Relaxed structures from a DFT study of gaseous TaCl(OH); name: chloro(hydroxo)tantalum

They can include metastable forms and fragments. An ion may have rearranged or come apart. Learned potentials proposed many of the starting structures.

The neutral form of TaCl(OH) (1 Cl, 1 H, 1 O and 1 Ta atoms, quartet), relaxed in ωB97X-D3(BJ):
4
pbc="F F F"
Ta 0.492 -0.188 -0.281
Cl 2.374 -1.053 -1.334
O -1.041 0.466 0.585
H -1.825 0.775 1.031

The cation of TaCl(OH) (1 Cl, 1 H, 1 O and 1 Ta atoms, charge +1, triplet), relaxed in ωB97X-D3(BJ):
4
pbc="F F F"
Ta 0.897 0.341 0.087
Cl 1.72 -1.182 -1.298
O -0.835 0.511 0.581
H -1.782 0.329 0.63

The anion of TaCl(OH) (1 Cl, 1 H, 1 O and 1 Ta atoms, charge -1, triplet), relaxed in ωB97X-D3(BJ):
4
pbc="F F F"
Ta 0.486 -0.206 -0.27
Cl 2.426 -1.08 -1.333
O -1.067 0.481 0.584
H -1.845 0.806 1.019
